Relaxed structures: Li2PdBr6

One point defect at a time was put into Li2PdBr6: Br-on-Li antisite; Li interstitial; H interstitial. The perfect cell has 27 atoms. Its lattice was held, and the atoms relaxed.

Li2PdBr6 (P-31m), relaxed in vdW-DF3-opt1 (Quantum ESPRESSO):
{"group": "P-31m", "cell": {"a": 6.44, "c": 6.193}, "sites": [["Br", "6k", 0, 0.3143, 0.2356], ["Li", "2c", "1/3", "2/3", 0], ["Pd", "1a", 0, 0, 0]]}

A neutral Br-on-Li antisite in Li2PdBr6 (P-31m), 27-atom cell, relaxed in r2SCAN+D3(BJ) (our DFT code):
{"group": "R32", "cell": {"a": 11.225, "c": 18.782}, "sites": [["Br", "3a", 0, 0, 0], ["Br", "18f", 0.0772, 0.5552, 0.5801], ["Br", "18f", 0.099, 0.8745, 0.5903], ["Br", "18f", 0.1019, 0.549, 0.9213], ["Li", "6c", 0, 0, 0.3307], ["Li", "9d", 0, 0.3285, 0], ["Pd", "9d", 0, 0.6557, 0]]}

A neutral Br-on-Li antisite in Li2PdBr6 (P-31m), 27-atom cell, relaxed in rVV10 (our DFT code):
{"group": "R32", "cell": {"a": 11.312, "c": 18.618}, "sites": [["Br", "3a", 0, 0, 0], ["Br", "18f", 0.0841, 0.5553, 0.5749], ["Br", "18f", 0.1022, 0.5485, 0.9182], ["Br", "18f", 0.1022, 0.878, 0.5891], ["Li", "6c", 0, 0, 0.3293], ["Li", "9d", 0, 0.331, 0], ["Pd", "9d", 0, 0.6582, 0]]}

A neutral Li interstitial in Li2PdBr6 (P-31m), 27-atom cell, spin-polarized, relaxed in r2SCAN+D3(BJ) (our DFT code):
{"group": "R32", "cell": {"a": 11.225, "c": 18.782}, "sites": [["Br", "18f", 0.1024, 0.5402, 0.5898], ["Br", "18f", 0.1041, 0.5429, 0.9223], ["Br", "18f", 0.106, 0.5476, 0.2532], ["Li", "3a", 0, 0, 0], ["Li", "3b", 0, 0, 0.5], ["Li", "6c", 0, 0, 0.3264], ["Li", "9d", 0, 0.6665, 0], ["Pd", "9d", 0, 0.3354, 0]]}

A neutral Li interstitial in Li2PdBr6 (P-31m), 27-atom cell, spin-polarized, relaxed in rVV10 (our DFT code):
{"group": "R32", "cell": {"a": 11.312, "c": 18.618}, "sites": [["Br", "18f", 0.1042, 0.543, 0.5875], ["Br", "18f", 0.1053, 0.5451, 0.9202], ["Br", "18f", 0.1058, 0.5505, 0.2512], ["Li", "3a", 0, 0, 0], ["Li", "3b", 0, 0, 0.5], ["Li", "6c", 0, 0, 0.3255], ["Li", "9d", 0, 0.6666, 0], ["Pd", "9d", 0, 0.335, 0]]}

A neutral H interstitial in Li2PdBr6 (P-31m), 27-atom cell, relaxed in r2SCAN+D3(BJ) (our DFT code):
28
Lattice="3.2405 5.6127 -6.2607 3.2405 -5.6127 -6.2607 -6.481 0 -6.2607" pbc="T T T"
Br -2.096 0.02 -14.238
Br -2.252 -3.829 -14.065
Br -2.233 3.897 -14.063
Br 1.082 -1.726 -13.957
Br 1.072 1.749 -13.974
Br 4.382 0.008 -13.942
Li -3.151 1.845 -12.661
Li -0.026 -3.679 -12.601
Li -3.118 -1.781 -12.636
Pd -0.001 0.011 -12.568
Li -0.02 3.717 -12.578
Br -1.003 -1.733 -11.117
Br -1.007 1.758 -11.129
Br 2.281 -0.013 -10.676
H 1.526 -0.655 -9.578
Br 1 -1.689 -7.819
Br -2.04 0.029 -7.748
Br 0.968 1.811 -7.745
Li 0.046 -3.594 -6.428
Pd -0.007 0.037 -6.31
Li 0.026 3.685 -6.263
Br 2.234 -3.798 -4.922
Br -0.986 -1.74 -4.863
Br -4.456 0.039 -4.894
Br 2.052 0.029 -4.904
Br 2.309 3.85 -4.883
Br -1.016 1.725 -4.819
Pd 0.003 0.027 -0.073

A neutral H interstitial in Li2PdBr6 (P-31m), 27-atom cell, relaxed in rVV10 (our DFT code):
28
Lattice="3.2655 5.656 -6.2059 3.2655 -5.656 -6.2059 -6.531 0 -6.2059" pbc="T T T"
Br -2.127 0.021 -14.157
Br -2.258 -3.828 -13.982
Br -2.237 3.906 -13.984
Br 1.104 -1.758 -13.885
Br 4.379 0.009 -13.851
Br 1.084 1.787 -13.908
Li -3.176 1.861 -12.553
Li -0.025 -3.713 -12.499
Li -3.14 -1.792 -12.515
Pd 0.011 0.014 -12.462
Br -1.008 -1.764 -10.982
Br -1.016 1.791 -10.995
Br 2.338 -0.005 -10.58
H 1.546 -0.678 -9.495
Br 1.019 -1.737 -7.764
Br -2.082 0.026 -7.721
Br 0.984 1.847 -7.71
Li 0.023 -3.622 -6.369
Li -3.289 -1.902 -6.264
Pd -0.011 0.036 -6.242
Li 0.026 3.707 -6.204
Br 2.236 -3.799 -4.842
Br -1.022 -1.776 -4.769
Br -4.466 0.042 -4.808
Br 2.098 0.035 -4.812
Br 2.326 3.847 -4.803
Br -1.051 1.761 -4.73
Pd 0.002 0.029 -0.074

A neutral H interstitial in Li2PdBr6 (P-31m), 27-atom cell, relaxed in vdW-DF3-opt1 (Quantum ESPRESSO):
28
Lattice="3.2202 5.5775 -6.1934 3.2202 -5.5775 -6.1934 -6.4403 0 -6.1934" pbc="T T T"
Br -2.08 0.021 -14.124
Br -2.23 -3.785 -13.943
Br 1.063 1.751 -13.857
Br -2.21 3.862 -13.941
Br 1.087 -1.722 -13.834
Br 4.333 0.007 -13.812
Li -0.022 -3.661 -12.474
Li -3.091 -1.762 -12.503
Li -3.132 1.834 -12.536
Pd 0.011 0.012 -12.429
Br -0.991 -1.733 -10.975
Br -1.004 1.757 -10.989
Br 2.276 -0.01 -10.551
H 1.507 -0.688 -9.426
Br 1.002 -1.697 -7.75
Br -2.041 0.027 -7.693
Br 0.966 1.82 -7.679
Li 0.019 -3.594 -6.332
Li -3.242 -1.875 -6.252
Pd -0.007 0.037 -6.242
Li 0.021 3.673 -6.17
Br 2.213 -3.752 -4.86
Br -0.995 -1.74 -4.787
Br -4.413 0.043 -4.823
Br 2.06 0.035 -4.833
Br 2.299 3.81 -4.815
Br -1.027 1.723 -4.744
Pd 0.003 0.031 -0.08
